Relaxed crystal structures

Ca2La3Ge3 (P63/mcm), relaxed in PBE:
{"group": "P6_3/mcm", "cell": {"a": 9.017, "c": 6.695}, "sites": [["La", "6g", 0.2717, 0, 0.25], ["Ca", "4d", "1/3", "2/3", 0], ["Ge", "6g", 0.6221, 0, 0.25]]}

Ca3Rh2Ge3 (Cmcm), relaxed in r2SCAN:
{"group": "Cmcm", "cell": {"a": 4.314, "b": 10.907, "c": 14.116}, "sites": [["Ca", "4c", 0, 0.1374, 0.25], ["Ca", "8f", 0, 0.4212, 0.1141], ["Rh", "8f", 0, 0.2835, 0.5809], ["Ge", "4c", 0, 0.8239, 0.25], ["Ge", "8f", 0, 0.1223, 0.0409]]}

Ba3Ca2Ge3 (I-42m), relaxed in r2SCAN:
{"group": "I-42m", "cell": {"a": 8.302, "c": 15.666}, "sites": [["Ba", "4d", 0, 0.5, 0.25], ["Ba", "8i", 0.1834, 0.1834, 0.1045], ["Ca", "8i", 0.1692, 0.1692, 0.3888], ["Ge", "4c", 0, 0.5, 0], ["Ge", "8i", 0.3917, 0.3917, 0.2443]]}

Y3Fe2Ge3 (Cmcm), relaxed in r2SCAN:
{"group": "Cmcm", "cell": {"a": 4.156, "b": 10.84, "c": 14.091}, "sites": [["Y", "4c", 0, 0.1403, 0.25], ["Y", "8f", 0, 0.4223, 0.114], ["Fe", "8f", 0, 0.279, 0.5831], ["Ge", "4c", 0, 0.8365, 0.25], ["Ge", "8f", 0, 0.117, 0.0415]]}

Re2Ga3Ge3 (Cmmm), relaxed in r2SCAN:
{"group": "Cmmm", "cell": {"a": 9.037, "b": 9.28, "c": 6.968}, "sites": [["Re", "4g", 0.3306, 0, 0], ["Re", "4j", 0, 0.1556, 0.5], ["Ge", "8o", 0.1532, 0, 0.2708], ["Ga", "8n", 0, 0.3488, 0.2434], ["Ge", "4e", 0.25, 0.25, 0], ["Ga", "4f", 0.25, 0.25, 0.5]]}

Ba3La2Ge3 (P63/mcm), relaxed in r2SCAN:
{"group": "P6_3/mcm", "cell": {"a": 9.322, "c": 7.504}, "sites": [["Ba", "6g", 0.2565, 0, 0.25], ["La", "4d", "1/3", "2/3", 0], ["Ge", "6g", 0.5949, 0, 0.25]]}
